Relaxed point defects in HfNb2C2 (R-3m)

Each is one defect in a periodic cell, named by the atoms that it adds and removes. Nearby atoms may have rearranged, and its site needn't be the most stable one. Unless it was free, the lattice is the bulk crystal's, which may come from another functional.

One C vacancy (C23Hf12Nb24), relaxed in LDA:
59
Lattice="4.724 -8.1822 0 1.5747 6.3639 7.5246 -9.4479 -5.4548 0" pbc="T T T"
Hf -3.152 -10.908 0.001
Hf -4.717 -8.178 -0.001
Hf 1.569 -8.179 0.002
Hf -9.445 -5.453 0.001
Hf -6.299 -5.458 0.001
Hf -4.72 -2.725 0.005
Hf -1.575 -2.734 0.002
C -4.721 -11.819 1.377
C -6.303 -9.094 1.375
C -3.145 -9.08 1.387
C -0.008 -9.08 1.383
C -7.872 -6.361 1.377
C -4.712 -6.366 1.387
C 1.566 -6.366 1.383
C -6.297 -3.635 1.376
C -3.143 -3.649 1.383
C -0.006 -3.643 1.383
C -1.572 -0.908 1.38
Nb -4.735 -10.004 2.538
Nb -6.307 -7.281 2.538
Nb -4.71 -4.552 2.527
Nb 1.558 -4.555 2.524
Nb -7.865 -4.541 2.545
Nb -6.297 -1.803 2.527
Nb -3.145 -1.816 2.543
Nb 0.002 -1.812 2.541
Nb -1.568 0.907 2.541
Nb -3.193 -7.299 2.595
Nb 0.044 -7.296 2.592
Nb -1.573 -4.496 2.592
Nb -1.572 -8.174 4.987
Nb -3.141 -5.456 4.987
Nb 0.006 -5.451 4.994
Nb 3.152 -5.452 4.971
Nb -4.727 -2.729 4.98
Nb -1.584 -2.73 4.955
Nb 1.579 -2.727 4.971
Nb 4.725 -2.727 4.966
Nb -3.156 -0.007 4.955
Nb -0.005 -0.003 4.984
Nb 3.154 -0.009 4.972
Nb 1.569 2.736 4.972
C -3.149 -3.639 6.14
C 3.152 -3.635 6.139
C -4.726 -0.908 6.14
C -1.576 -0.91 6.148
C 1.574 -0.908 6.147
C 4.726 -0.909 6.139
C 0.001 1.817 6.147
C 1.575 4.547 6.139
C -1.574 -6.363 6.15
C -0.001 -3.619 6.154
C -3.135 1.809 6.154
C 3.133 1.809 6.154
Hf 0.001 -1.852 7.492
Hf -1.603 0.927 7.492
Hf 1.598 0.923 7.492
Hf 4.724 0.908 7.523
Hf 3.149 3.637 7.523
